Relaxed structures from a DFT study of Si on Ni's site paired with one Ni vacancy in Ni2Si (Pnma)

They can include metastable forms and reference structures, such as a clean host or a free molecule. Learned potentials proposed many of the starting structures, and made any amorphous part.

A periodic cell (Ni94Si49), relaxed in r2SCAN:
143
Lattice="9.8632 0 7.0088 9.8632 0 -7.0088 0 11.0927 -7.0088" pbc="T T T"
Ni 10.078 10.144 -12.579
Ni 9.039 8.304 -10.929
Ni 10.72 6.47 -10.101
Ni 5.772 10.161 -10.106
Ni 10.715 10.172 -10.1
Si 8.445 6.459 -9.704
Si 8.438 10.157 -9.709
Si 13.301 10.079 -9.638
Ni 7.204 8.328 -9.059
Ni 12.102 8.26 -9.043
Ni 4.735 8.331 -8.471
Ni 14.58 8.32 -8.452
Ni 9.657 4.618 -8.412
Ni 9.658 8.315 -8.448
Si 10.934 2.782 -7.816
Si 5.948 6.468 -7.814
Si 10.918 6.459 -7.802
Si 5.978 10.162 -7.822
Si 10.902 10.176 -7.822
Si 15.83 10.169 -7.831
Ni 8.21 2.776 -7.426
Ni 13.199 6.442 -7.395
Ni 8.222 6.466 -7.428
Ni 3.301 10.134 -7.433
Ni 8.253 10.178 -7.428
Ni 13.18 10.177 -7.404
Ni 18.104 10.167 -7.424
Ni 6.527 4.624 -6.622
Ni 11.543 4.616 -6.555
Ni 6.557 8.316 -6.594
Ni 11.48 8.324 -6.589
Ni 16.4 8.317 -6.601
Si 8.827 0.925 -6.209
Si 8.791 4.628 -6.189
Si 3.921 8.32 -6.21
Si 8.84 8.32 -6.21
Si 13.758 8.312 -6.205
Si 13.797 4.605 -6.085
Ni 10.067 2.791 -5.59
Ni 5.146 6.47 -5.562
Ni 10.069 6.461 -5.58
Ni 5.133 10.197 -5.561
Ni 10.084 10.195 -5.576
Ni 15.009 10.166 -5.57
Ni 14.989 6.465 -5.518
Ni 7.598 2.796 -4.953
Ni 2.679 6.48 -4.972
Ni 12.546 10.165 -4.961
Ni 17.467 10.152 -4.954
Ni 12.563 2.661 -4.904
Ni 17.453 6.41 -4.909
Ni 7.606 6.482 -4.939
Ni 12.534 6.455 -4.943
Ni 7.628 10.11 -4.945
Ni 2.731 10.333 -4.875
Si 11.103 0.933 -4.371
Si 6.366 0.925 -4.312
Si 6.365 4.633 -4.311
Si 11.305 4.614 -4.3
Si 15.97 4.613 -4.267
Si 1.468 8.341 -4.311
Si 6.324 8.327 -4.307
Si 11.306 8.318 -4.312
Si 16.242 8.311 -4.312
Ni 8.918 0.934 -3.909
Si 14.041 0.964 -3.891
Ni 4.079 4.621 -3.935
Ni 9.02 4.634 -3.909
Ni 4.053 8.318 -3.923
Ni 9.043 8.312 -3.918
Ni 13.952 8.306 -3.928
Ni 15.575 2.689 -3.092
Ni 5.774 2.78 -3.095
Ni 10.689 2.795 -3.101
Ni 5.772 6.474 -3.083
Ni 10.686 6.48 -3.098
Ni 15.649 6.498 -3.069
Ni 5.724 10.236 -3.127
Ni 10.733 10.169 -3.099
Si 13.392 6.406 -2.777
Si 3.493 2.776 -2.708
Si 8.413 2.794 -2.68
Si 18.346 2.784 -2.684
Si 13.306 3.002 -2.748
Si 3.504 6.457 -2.692
Si 8.419 6.477 -2.684
Si 8.472 10.166 -2.694
Si 13.356 10.155 -2.719
Ni 12.181 0.977 -2.225
Ni 2.275 0.92 -2.056
Ni 7.183 0.922 -2.053
Ni 17.044 4.598 -2.119
Ni 7.179 8.348 -2.08
Ni 12.13 8.291 -2.063
Ni 17.088 0.916 -2.035
Ni 2.257 4.62 -2.037
Ni 7.172 4.631 -2.033
Ni 12.065 4.705 -2.04
Ni 14.563 4.634 -1.593
Ni 4.731 0.914 -1.5
Ni 9.678 0.946 -1.458
Ni 14.577 0.897 -1.535
Ni 4.714 4.624 -1.458
Ni 9.633 4.617 -1.408
Ni 9.648 8.309 -1.429
Si 5.933 2.777 -0.8
Si 10.932 2.788 -0.818
Si 15.798 2.775 -0.819
Si 5.936 6.464 -0.79
Si 10.902 6.474 -0.795
Si 10.894 10.155 -0.814
Ni 13.227 2.783 -0.456
Ni 3.348 2.807 -0.397
Ni 8.201 2.773 -0.396
Ni 8.204 6.469 -0.4
Ni 13.204 6.473 -0.446
Ni 1.621 0.918 0.397
Ni 6.535 0.923 0.403
Ni 11.527 0.937 0.37
Ni 16.402 0.925 0.404
Ni 11.502 4.626 0.43
Ni 11.508 8.315 0.419
Ni 6.488 4.615 0.457
Si 3.914 0.91 0.666
Si 8.816 0.935 0.799
Si 13.795 0.935 0.788
Si 8.789 4.625 0.828
Si 13.786 4.63 0.771
Si 8.797 8.306 0.818
Ni 10.077 2.764 1.424
Ni 15.011 2.784 1.437
Ni 10.066 6.476 1.437
Ni 5.111 2.708 1.508
Ni 12.553 2.768 2.022
Ni 7.6 2.895 2.116
Si 6.62 0.932 2.694
Si 11.317 0.926 2.673
Si 11.345 4.623 2.706
Ni 9.033 0.935 3.087
Ni 13.949 0.927 3.072
Ni 9.106 4.63 3.1
Ni 10.746 2.766 3.91
Ni 9.671 0.936 5.574

A periodic cell (Ni94Si49), relaxed in r2SCAN:
143
Lattice="9.8632 0 7.0088 9.8632 0 -7.0088 0 11.0927 -7.0088" pbc="T T T"
Ni 10.088 10.151 -12.576
Ni 9.039 8.311 -10.942
Ni 10.708 6.471 -10.115
Ni 5.779 10.165 -10.099
Ni 10.689 10.174 -10.111
Si 8.434 6.466 -9.716
Si 8.422 10.158 -9.717
Si 13.338 10.052 -9.613
Ni 7.192 8.316 -9.073
Ni 12.092 8.263 -9.057
Ni 9.648 4.625 -8.456
Ni 4.726 8.319 -8.453
Ni 9.65 8.328 -8.465
Ni 14.584 8.314 -8.442
Si 10.892 2.783 -7.799
Si 5.973 6.469 -7.814
Si 10.886 6.476 -7.821
Si 5.973 10.16 -7.813
Si 10.91 10.175 -7.838
Si 15.842 10.163 -7.823
Ni 8.244 2.776 -7.418
Ni 8.247 6.469 -7.432
Ni 13.165 6.459 -7.419
Ni 3.289 10.141 -7.413
Ni 8.249 10.179 -7.438
Ni 13.179 10.174 -7.391
Ni 18.115 10.172 -7.425
Ni 6.554 4.622 -6.601
Ni 11.483 4.637 -6.592
Ni 6.581 8.305 -6.6
Ni 11.483 8.325 -6.593
Ni 16.422 8.313 -6.603
Si 8.854 0.933 -6.21
Si 8.827 4.628 -6.201
Si 13.757 4.609 -6.194
Si 3.886 8.319 -6.2
Si 8.852 8.326 -6.218
Si 13.757 8.308 -6.2
Ni 5.144 6.481 -5.565
Ni 10.071 6.477 -5.574
Ni 14.999 6.466 -5.557
Ni 5.143 10.149 -5.575
Ni 10.091 10.198 -5.587
Ni 15.015 10.158 -5.566
Ni 10.104 2.799 -5.538
Ni 7.602 2.792 -4.954
Ni 2.674 6.474 -4.955
Ni 12.533 6.467 -4.95
Ni 7.631 10.109 -4.961
Ni 17.47 10.155 -4.962
Ni 7.608 6.469 -4.948
Ni 17.465 6.451 -4.944
Ni 12.55 10.17 -4.946
Ni 2.749 10.392 -4.84
Si 11.136 0.988 -4.379
Si 6.372 0.927 -4.302
Si 6.364 4.626 -4.305
Si 11.341 4.581 -4.323
Si 16.154 4.612 -4.298
Si 6.334 8.32 -4.315
Si 11.301 8.319 -4.314
Si 16.237 8.313 -4.315
Si 1.476 8.354 -4.317
Ni 8.93 0.93 -3.912
Si 14.089 0.921 -3.873
Ni 4.088 4.618 -3.919
Ni 9.038 4.628 -3.919
Ni 13.888 4.618 -3.92
Ni 4.057 8.321 -3.925
Ni 9.035 8.315 -3.928
Ni 13.961 8.322 -3.924
Ni 15.556 2.707 -3.104
Ni 5.775 2.775 -3.071
Ni 10.698 2.793 -3.082
Ni 5.773 6.472 -3.087
Ni 10.689 6.474 -3.105
Ni 15.643 6.476 -3.083
Ni 5.738 10.241 -3.13
Ni 10.723 10.175 -3.104
Si 3.495 2.774 -2.695
Si 8.409 2.79 -2.698
Si 18.333 2.781 -2.692
Si 3.507 6.46 -2.698
Si 8.423 6.473 -2.704
Si 13.379 6.489 -2.699
Si 8.456 10.171 -2.701
Si 13.367 10.163 -2.697
Si 13.271 2.877 -2.639
Ni 12.193 0.929 -2.291
Ni 17.046 4.598 -2.091
Ni 12.089 4.689 -2.064
Ni 7.177 8.35 -2.089
Ni 12.114 8.319 -2.065
Ni 2.268 0.922 -2.046
Ni 7.184 0.921 -2.04
Ni 17.081 0.938 -2.03
Ni 2.254 4.62 -2.049
Ni 7.181 4.631 -2.046
Ni 4.722 0.913 -1.468
Ni 9.683 0.943 -1.459
Ni 14.585 0.896 -1.492
Ni 9.643 8.316 -1.452
Ni 4.715 4.618 -1.446
Ni 9.644 4.607 -1.432
Ni 14.586 4.63 -1.448
Si 5.928 2.771 -0.775
Si 10.939 2.78 -0.815
Si 15.817 2.769 -0.806
Si 5.96 6.462 -0.799
Si 10.885 6.467 -0.813
Si 10.886 10.158 -0.819
Ni 3.297 2.785 -0.385
Ni 8.213 2.766 -0.42
Ni 13.219 2.77 -0.387
Ni 8.232 6.468 -0.421
Ni 13.163 6.479 -0.417
Ni 1.608 0.922 0.4
Ni 6.522 0.924 0.421
Ni 11.534 0.929 0.366
Ni 16.421 0.922 0.419
Ni 6.528 4.61 0.431
Ni 11.499 4.624 0.417
Ni 11.478 8.315 0.413
Si 3.893 0.915 0.717
Si 8.815 0.931 0.79
Si 13.797 0.925 0.821
Si 8.82 4.617 0.799
Si 13.775 4.635 0.806
Si 8.825 8.311 0.8
Ni 10.088 2.757 1.423
Ni 10.071 6.465 1.432
Ni 5.051 2.712 1.518
Ni 15.019 2.78 1.461
Ni 7.616 2.849 2.068
Ni 12.552 2.772 2.054
Si 6.641 0.93 2.706
Si 11.317 0.928 2.675
Si 11.313 4.62 2.697
Ni 9.036 0.931 3.082
Ni 13.956 0.926 3.095
Ni 9.055 4.628 3.082
Ni 10.734 2.769 3.917
Ni 9.666 0.928 5.559

A periodic cell (Ni94Si49), relaxed in r2SCAN:
143
Lattice="9.8632 0 7.0088 9.8632 0 -7.0088 0 11.0927 -7.0088" pbc="T T T"
Ni 10.076 10.17 -12.577
Ni 9.036 8.307 -10.93
Ni 10.699 6.455 -10.101
Ni 5.777 10.163 -10.098
Ni 10.714 10.171 -10.098
Si 8.434 6.47 -9.707
Si 8.432 10.153 -9.705
Si 13.282 10.052 -9.621
Ni 7.191 8.315 -9.065
Ni 12.092 8.239 -9.047
Ni 9.658 8.331 -8.452
Ni 9.659 4.614 -8.427
Ni 4.724 8.318 -8.444
Ni 14.579 8.308 -8.442
Si 10.923 2.779 -7.827
Si 5.99 6.487 -7.805
Si 10.899 6.458 -7.802
Si 5.974 10.166 -7.813
Si 10.925 10.173 -7.822
Si 15.81 10.173 -7.829
Ni 8.19 2.775 -7.448
Ni 13.18 6.441 -7.403
Ni 8.258 6.478 -7.422
Ni 3.291 10.14 -7.428
Ni 8.242 10.181 -7.424
Ni 13.203 10.176 -7.392
Ni 18.093 10.163 -7.416
Ni 6.519 4.617 -6.609
Ni 11.538 4.613 -6.579
Ni 6.582 8.321 -6.586
Ni 11.481 8.318 -6.583
Ni 16.409 8.314 -6.598
Si 8.79 0.929 -6.21
Si 8.786 4.622 -6.203
Si 13.83 4.577 -6.183
Si 3.875 8.317 -6.192
Si 8.855 8.33 -6.203
Si 13.758 8.305 -6.197
Ni 10.07 2.789 -5.604
Ni 5.143 6.487 -5.562
Ni 10.072 6.45 -5.57
Ni 5.126 10.143 -5.58
Ni 10.084 10.205 -5.582
Ni 15.012 10.158 -5.559
Ni 14.999 6.474 -5.543
Ni 7.6 2.787 -4.973
Ni 17.462 10.147 -4.95
Ni 12.545 10.165 -4.95
Ni 12.568 2.684 -4.853
Ni 17.456 6.428 -4.938
Ni 2.673 6.466 -4.942
Ni 7.605 6.485 -4.946
Ni 12.525 6.487 -4.947
Ni 7.61 10.155 -4.945
Ni 2.73 10.315 -4.876
Si 11.116 0.943 -4.369
Si 6.371 0.922 -4.319
Si 6.377 4.632 -4.309
Si 11.295 4.612 -4.311
Si 1.458 8.332 -4.305
Si 6.341 8.335 -4.301
Si 11.286 8.324 -4.307
Si 16.237 8.3 -4.306
Si 16.193 4.543 -4.212
Ni 8.921 0.924 -3.912
Si 14.03 0.869 -3.917
Ni 4.101 4.618 -3.922
Ni 9.01 4.634 -3.919
Ni 13.932 4.662 -3.926
Ni 4.065 8.309 -3.912
Ni 9.025 8.324 -3.917
Ni 13.962 8.32 -3.918
Ni 5.796 2.776 -3.092
Ni 10.643 2.786 -3.099
Ni 5.782 6.472 -3.079
Ni 10.692 6.473 -3.088
Ni 15.643 6.458 -3.076
Ni 5.715 10.245 -3.13
Ni 10.716 10.181 -3.097
Si 3.509 2.772 -2.707
Si 8.386 2.788 -2.703
Si 18.302 2.779 -2.699
Si 13.512 2.881 -2.66
Si 3.518 6.448 -2.686
Si 8.417 6.479 -2.694
Si 13.361 6.491 -2.689
Si 8.457 10.168 -2.687
Si 13.364 10.166 -2.707
Ni 12.176 0.974 -2.234
Ni 2.263 0.929 -2.066
Ni 2.255 4.609 -2.064
Ni 12.11 4.634 -2.072
Ni 12.109 8.326 -2.059
Ni 7.175 8.351 -2.074
Ni 7.183 0.912 -2.038
Ni 17.078 0.917 -2.017
Ni 7.18 4.636 -2.027
Ni 17.057 4.616 -2.049
Ni 14.581 0.951 -1.597
Ni 4.728 0.922 -1.494
Ni 9.679 0.928 -1.45
Ni 14.59 4.661 -1.451
Ni 4.72 4.607 -1.445
Ni 9.649 4.612 -1.434
Ni 9.645 8.317 -1.438
Si 15.796 2.783 -0.92
Si 5.932 2.766 -0.791
Si 10.951 2.774 -0.837
Si 5.957 6.454 -0.784
Si 10.888 6.465 -0.804
Si 10.888 10.17 -0.807
Ni 3.33 2.783 -0.395
Ni 8.212 2.766 -0.426
Ni 13.233 2.773 -0.426
Ni 8.226 6.466 -0.411
Ni 13.152 6.486 -0.408
Ni 1.65 0.932 0.404
Ni 6.495 0.938 0.434
Ni 11.552 0.93 0.369
Ni 16.361 0.941 0.385
Ni 11.508 4.619 0.409
Ni 11.471 8.321 0.425
Ni 6.486 4.581 0.462
Si 3.953 0.916 0.67
Si 8.797 0.934 0.802
Si 13.819 0.932 0.797
Si 8.805 4.614 0.803
Si 13.777 4.634 0.803
Si 8.816 8.309 0.813
Ni 10.092 2.757 1.4
Ni 15.015 2.786 1.449
Ni 10.066 6.458 1.438
Ni 5.15 2.643 1.779
Ni 12.553 2.775 2.04
Ni 7.648 2.839 2.056
Si 11.306 0.93 2.667
Si 11.298 4.614 2.687
Si 6.59 0.989 2.771
Ni 9.025 0.933 3.099
Ni 13.954 0.925 3.078
Ni 9.041 4.624 3.102
Ni 10.71 2.767 3.907
Ni 9.665 0.932 5.588

A periodic cell (Ni94Si49), relaxed in r2SCAN:
143
Lattice="9.8632 0 7.0088 9.8632 0 -7.0088 0 11.0927 -7.0088" pbc="T T T"
Ni 10.078 10.156 -12.58
Ni 9.043 8.317 -10.936
Ni 10.694 6.459 -10.104
Ni 5.773 10.163 -10.095
Ni 10.727 10.168 -10.095
Si 8.428 6.47 -9.717
Si 8.441 10.157 -9.706
Si 13.334 10.06 -9.628
Ni 7.19 8.316 -9.077
Ni 12.097 8.251 -9.052
Ni 4.725 8.316 -8.458
Ni 9.653 8.33 -8.454
Ni 9.643 4.604 -8.447
Ni 14.582 8.333 -8.449
Si 10.907 2.772 -7.819
Si 5.968 6.462 -7.821
Si 10.879 6.459 -7.813
Si 5.966 10.164 -7.808
Si 10.938 10.168 -7.82
Si 15.755 10.236 -7.827
Ni 8.202 2.764 -7.427
Ni 8.245 6.464 -7.435
Ni 13.162 6.46 -7.423
Ni 3.316 10.156 -7.418
Ni 8.239 10.173 -7.432
Ni 13.205 10.18 -7.39
Ni 18.065 10.177 -7.426
Ni 6.54 4.602 -6.617
Ni 11.493 4.618 -6.59
Ni 6.563 8.307 -6.602
Ni 11.473 8.307 -6.584
Ni 16.404 8.339 -6.617
Si 8.836 0.924 -6.21
Si 8.803 4.614 -6.206
Si 13.769 4.618 -6.202
Si 3.906 8.323 -6.202
Si 8.843 8.317 -6.212
Si 13.752 8.31 -6.203
Ni 10.078 2.784 -5.571
Ni 5.144 6.468 -5.573
Ni 10.069 6.455 -5.569
Ni 15.007 6.473 -5.573
Ni 10.084 10.191 -5.587
Ni 15.006 10.168 -5.569
Ni 5.135 10.179 -5.548
Ni 2.671 6.461 -4.95
Ni 7.608 6.47 -4.954
Ni 12.534 6.479 -4.95
Ni 17.471 6.47 -4.954
Ni 7.622 10.116 -4.959
Ni 12.58 2.665 -4.898
Ni 7.605 2.781 -4.945
Ni 12.536 10.159 -4.944
Ni 17.468 10.16 -4.945
Ni 2.716 10.276 -4.898
Si 6.358 0.924 -4.287
Si 11.151 0.924 -4.35
Si 6.364 4.622 -4.324
Si 11.33 4.609 -4.308
Si 16.201 4.626 -4.318
Si 1.466 8.331 -4.308
Si 6.338 8.314 -4.318
Si 11.288 8.324 -4.308
Si 16.227 8.319 -4.323
Ni 8.95 0.924 -3.912
Ni 4.097 4.615 -3.925
Ni 9.044 4.624 -3.927
Ni 13.93 4.635 -3.923
Ni 4.067 8.305 -3.923
Ni 9.026 8.319 -3.921
Ni 13.96 8.326 -3.926
Si 14.059 0.924 -3.804
Ni 15.603 2.724 -3.112
Ni 5.773 2.777 -3.086
Ni 10.728 2.773 -3.087
Ni 5.775 6.467 -3.093
Ni 10.694 6.481 -3.096
Ni 15.638 6.474 -3.093
Ni 5.74 10.216 -3.112
Ni 10.695 10.177 -3.093
Si 3.5 2.773 -2.7
Si 8.441 2.784 -2.697
Si 18.285 2.765 -2.694
Si 3.512 6.452 -2.697
Si 8.428 6.47 -2.708
Si 13.375 6.489 -2.697
Si 8.422 10.176 -2.694
Si 13.364 10.168 -2.7
Si 13.334 2.881 -2.619
Ni 12.237 0.924 -2.165
Ni 2.257 0.924 -2.057
Ni 2.251 4.613 -2.062
Ni 7.19 4.624 -2.068
Ni 17.044 4.616 -2.085
Ni 7.18 8.325 -2.085
Ni 12.114 8.328 -2.062
Ni 7.192 0.924 -2.044
Ni 17.015 0.924 -1.983
Ni 12.097 4.69 -2.043
Ni 4.727 0.924 -1.471
Ni 9.693 0.924 -1.454
Ni 4.725 4.624 -1.449
Ni 9.653 4.611 -1.445
Ni 14.582 4.608 -1.44
Ni 9.643 8.337 -1.438
Si 15.755 2.705 -0.818
Si 5.966 2.776 -0.8
Si 10.938 2.773 -0.811
Si 5.968 6.479 -0.812
Si 10.879 6.481 -0.804
Si 10.907 10.169 -0.81
Ni 3.316 2.785 -0.409
Ni 8.239 2.767 -0.423
Ni 13.205 2.761 -0.381
Ni 8.245 6.477 -0.426
Ni 13.162 6.481 -0.414
Ni 1.633 0.924 0.412
Ni 6.529 0.924 0.428
Ni 11.552 0.924 0.384
Ni 16.412 0.924 0.447
Ni 6.563 4.634 0.407
Ni 11.473 4.633 0.425
Ni 11.493 8.323 0.419
Si 3.93 0.924 0.737
Si 8.818 0.924 0.793
Si 13.817 0.924 0.807
Si 8.843 4.624 0.797
Si 13.752 4.631 0.806
Si 8.803 8.326 0.803
Ni 10.084 2.75 1.422
Ni 15.006 2.773 1.44
Ni 10.069 6.486 1.44
Ni 5.135 2.762 1.46
Ni 7.622 2.825 2.05
Ni 12.536 2.781 2.065
Si 6.599 0.924 2.735
Si 11.306 0.924 2.682
Si 11.288 4.617 2.701
Ni 9.017 0.924 3.094
Ni 13.938 0.924 3.092
Ni 9.026 4.622 3.088
Ni 10.696 2.764 3.916
Ni 9.653 0.924 5.577

A periodic cell (Ni94Si49), relaxed in r2SCAN:
143
Lattice="9.8632 0 7.0088 9.8632 0 -7.0088 0 11.0927 -7.0088" pbc="T T T"
Ni 10.076 10.152 -12.587
Ni 9.032 8.312 -10.929
Ni 10.703 6.457 -10.101
Ni 5.817 10.179 -10.066
Ni 10.681 10.16 -10.098
Si 8.434 6.463 -9.707
Si 8.4 10.156 -9.701
Si 13.32 10.066 -9.636
Ni 7.197 8.298 -9.055
Ni 12.099 8.257 -9.052
Ni 9.663 8.304 -8.457
Ni 4.74 8.354 -8.455
Ni 9.646 4.618 -8.442
Ni 14.582 8.303 -8.446
Si 10.896 2.776 -7.831
Si 5.957 6.487 -7.801
Si 10.904 6.456 -7.807
Si 10.92 10.168 -7.825
Si 15.805 10.171 -7.833
Si 5.984 10.252 -7.739
Ni 8.222 2.768 -7.427
Ni 13.179 6.443 -7.412
Ni 8.23 6.47 -7.424
Ni 3.304 10.148 -7.42
Ni 8.249 10.144 -7.437
Ni 13.204 10.17 -7.398
Ni 18.085 10.173 -7.427
Ni 6.537 4.621 -6.599
Ni 11.507 4.612 -6.584
Ni 6.542 8.344 -6.588
Ni 11.487 8.32 -6.587
Ni 16.401 8.32 -6.599
Si 8.823 0.924 -6.204
Si 8.805 4.624 -6.2
Si 13.79 4.603 -6.193
Si 3.926 8.338 -6.193
Si 8.842 8.315 -6.206
Si 13.765 8.306 -6.199
Ni 10.076 2.789 -5.578
Ni 5.144 6.48 -5.55
Ni 10.074 6.458 -5.572
Ni 15.007 6.461 -5.55
Ni 10.072 10.216 -5.605
Ni 5.133 10.247 -5.548
Ni 15.015 10.159 -5.543
Ni 7.604 2.784 -4.955
Ni 7.614 10.111 -4.977
Ni 17.468 10.157 -4.955
Ni 12.581 2.634 -4.869
Ni 2.672 6.46 -4.945
Ni 7.606 6.481 -4.941
Ni 12.535 6.48 -4.945
Ni 17.47 6.46 -4.941
Ni 12.541 10.17 -4.948
Ni 2.718 10.307 -4.869
Si 11.099 0.924 -4.37
Si 6.388 0.924 -4.295
Si 6.377 4.623 -4.298
Si 11.32 4.609 -4.307
Si 16.189 4.62 -4.304
Si 1.457 8.332 -4.307
Si 6.326 8.321 -4.304
Si 11.292 8.329 -4.315
Si 16.24 8.317 -4.298
Ni 8.907 0.924 -3.889
Si 14.066 0.924 -3.928
Ni 4.106 4.612 -3.919
Ni 9.031 4.629 -3.92
Ni 13.918 4.634 -3.914
Ni 4.055 8.307 -3.914
Ni 9.034 8.318 -3.92
Ni 13.969 8.329 -3.919
Ni 15.608 2.711 -3.136
Ni 5.817 2.761 -3.057
Ni 10.681 2.781 -3.09
Ni 5.776 6.468 -3.077
Ni 10.703 6.484 -3.092
Ni 15.639 6.473 -3.077
Ni 5.745 10.23 -3.136
Ni 10.693 10.179 -3.108
Si 3.522 2.768 -2.708
Si 8.4 2.785 -2.692
Si 18.295 2.77 -2.704
Si 3.51 6.444 -2.689
Si 8.434 6.478 -2.699
Si 13.373 6.497 -2.69
Si 8.432 10.171 -2.704
Si 13.385 10.173 -2.708
Si 13.319 2.875 -2.627
Ni 12.144 0.924 -2.216
Ni 2.26 0.924 -2.082
Ni 17.058 0.924 -2.058
Ni 2.256 4.602 -2.064
Ni 17.043 4.604 -2.075
Ni 7.18 8.337 -2.075
Ni 12.119 8.339 -2.064
Ni 7.197 4.643 -2.046
Ni 12.099 4.684 -2.043
Ni 7.166 0.924 -1.904
Ni 14.558 0.924 -1.575
Ni 4.713 0.924 -1.488
Ni 9.665 0.924 -1.431
Ni 4.74 4.587 -1.446
Ni 9.663 4.637 -1.449
Ni 14.581 4.638 -1.437
Ni 9.646 8.323 -1.433
Si 10.92 2.773 -0.816
Si 15.805 2.77 -0.824
Si 5.957 6.454 -0.792
Si 10.904 6.485 -0.798
Si 10.896 10.165 -0.823
Si 5.985 2.689 -0.73
Ni 3.304 2.793 -0.411
Ni 8.25 2.797 -0.428
Ni 13.204 2.771 -0.389
Ni 8.23 6.471 -0.416
Ni 13.179 6.498 -0.404
Ni 1.608 0.924 0.392
Ni 11.558 0.924 0.376
Ni 16.387 0.924 0.4
Ni 6.542 4.597 0.42
Ni 11.487 4.621 0.421
Ni 11.507 8.329 0.425
Si 3.894 0.924 0.663
Si 8.661 0.924 0.759
Si 13.82 0.924 0.797
Si 8.842 4.626 0.802
Si 13.765 4.635 0.81
Si 8.805 8.317 0.808
Ni 10.072 2.724 1.404
Ni 10.074 6.482 1.436
Ni 5.133 2.693 1.461
Ni 15.015 2.783 1.465
Ni 7.614 2.83 2.032
Ni 12.541 2.771 2.061
Si 6.59 0.924 2.586
Si 11.276 0.924 2.661
Si 11.292 4.612 2.694
Ni 8.988 0.924 3.048
Ni 13.97 0.924 3.072
Ni 9.034 4.623 3.089
Ni 10.694 2.762 3.901
Ni 9.649 0.924 5.551

A periodic cell (Ni94Si49), relaxed in r2SCAN:
143
Lattice="9.8632 0 7.0088 9.8632 0 -7.0088 0 11.0927 -7.0088" pbc="T T T"
Ni 10.09 10.164 -12.579
Ni 9.048 8.323 -10.939
Ni 10.723 6.481 -10.118
Ni 5.765 10.166 -10.091
Ni 10.694 10.173 -10.104
Si 8.456 6.48 -9.71
Si 13.394 10.143 -9.682
Si 8.431 10.165 -9.701
Ni 7.206 8.338 -9.061
Ni 12.119 8.316 -9.06
Ni 9.662 8.331 -8.459
Ni 9.669 4.606 -8.435
Ni 4.73 8.327 -8.44
Ni 14.594 8.312 -8.44
Si 10.96 2.773 -7.83
Si 5.985 6.479 -7.812
Si 10.902 6.474 -7.826
Si 5.965 10.166 -7.797
Si 10.901 10.193 -7.824
Si 15.848 10.16 -7.812
Ni 8.188 2.773 -7.43
Ni 8.261 6.473 -7.429
Ni 13.169 6.485 -7.399
Ni 3.306 10.154 -7.399
Ni 8.241 10.185 -7.421
Ni 13.18 10.174 -7.424
Ni 18.125 10.166 -7.429
Ni 6.537 4.628 -6.599
Ni 11.515 4.629 -6.599
Ni 6.583 8.31 -6.595
Ni 11.474 8.336 -6.597
Ni 16.447 8.33 -6.595
Si 8.816 0.921 -6.207
Si 8.815 4.625 -6.207
Si 13.81 4.645 -6.21
Si 3.883 8.317 -6.191
Si 8.851 8.333 -6.211
Si 13.746 8.323 -6.191
Ni 10.049 2.773 -5.615
Ni 5.144 6.473 -5.568
Ni 10.09 6.475 -5.57
Ni 10.077 10.207 -5.584
Ni 15.008 10.167 -5.568
Ni 15.007 6.5 -5.544
Ni 5.143 10.14 -5.544
Ni 7.593 2.774 -4.961
Ni 12.47 2.772 -4.976
Ni 2.679 6.479 -4.962
Ni 7.611 6.478 -4.952
Ni 12.542 10.16 -4.962
Ni 17.474 10.161 -4.952
Ni 12.595 6.33 -4.857
Ni 17.476 6.485 -4.94
Ni 7.613 10.154 -4.94
Ni 2.734 10.313 -4.856
Si 6.366 0.918 -4.299
Si 11.156 0.948 -4.343
Si 6.366 4.629 -4.299
Si 11.158 4.598 -4.343
Si 16.257 4.636 -4.264
Si 1.474 8.349 -4.318
Si 6.362 8.308 -4.312
Si 11.337 8.291 -4.318
Si 16.226 8.332 -4.312
Ni 8.938 0.925 -3.903
Ni 4.081 4.62 -3.941
Ni 8.94 4.622 -3.903
Ni 4.08 8.325 -3.917
Ni 9.048 8.316 -3.93
Ni 13.944 8.314 -3.917
Si 13.765 1.411 -3.654
Si 13.762 4.129 -3.651
Ni 5.78 2.773 -3.083
Ni 10.618 2.774 -3.102
Ni 5.765 6.473 -3.082
Ni 10.694 6.466 -3.095
Ni 15.671 6.497 -3.083
Ni 5.807 10.143 -3.084
Ni 10.724 10.159 -3.109
Ni 15.588 2.772 -3.028
Si 3.492 2.773 -2.711
Si 8.369 2.774 -2.675
Si 18.329 2.773 -2.682
Si 3.494 6.471 -2.698
Si 8.431 6.474 -2.692
Si 13.395 6.496 -2.674
Si 8.456 10.159 -2.701
Si 13.357 10.168 -2.699
Ni 2.258 0.925 -2.07
Ni 12.117 0.921 -2.128
Ni 17.082 0.917 -2.053
Ni 2.257 4.622 -2.069
Ni 12.116 4.627 -2.126
Ni 17.082 4.628 -2.054
Ni 7.206 8.302 -2.052
Ni 12.12 8.323 -2.051
Ni 7.167 0.907 -2.02
Ni 7.167 4.64 -2.02
Ni 14.596 4.68 -1.551
Ni 4.707 0.904 -1.479
Ni 14.596 0.866 -1.55
Ni 4.707 4.643 -1.478
Ni 9.662 8.308 -1.45
Ni 9.655 0.968 -1.422
Ni 9.655 4.579 -1.422
Si 11.03 2.774 -0.867
Si 5.885 2.774 -0.786
Si 15.761 2.773 -0.78
Si 10.902 6.447 -0.816
Si 5.965 6.473 -0.788
Si 10.903 10.165 -0.818
Ni 13.289 2.773 -0.511
Ni 3.374 2.774 -0.39
Ni 8.149 2.773 -0.4
Ni 8.241 6.455 -0.412
Ni 13.181 6.466 -0.415
Ni 1.652 0.918 0.41
Ni 11.544 0.94 0.388
Ni 16.401 0.918 0.41
Ni 11.544 4.607 0.389
Ni 11.475 8.304 0.411
Ni 6.467 0.938 0.452
Ni 6.466 4.609 0.452
Si 3.947 0.902 0.796
Si 8.772 0.942 0.813
Si 13.801 0.94 0.769
Si 8.772 4.605 0.813
Si 13.8 4.607 0.769
Si 8.851 8.307 0.798
Ni 10.08 2.773 1.376
Ni 10.077 6.433 1.425
Ni 15.012 2.774 1.464
Ni 5.061 2.773 1.599
Ni 12.551 2.773 2.018
Ni 7.595 2.774 2.106
Si 6.398 0.911 2.744
Si 11.308 0.928 2.674
Si 11.308 4.619 2.674
Ni 9.04 0.926 3.088
Ni 13.944 0.927 3.068
Ni 9.041 4.62 3.088
Ni 10.723 2.773 3.896
Ni 9.669 0.94 5.582
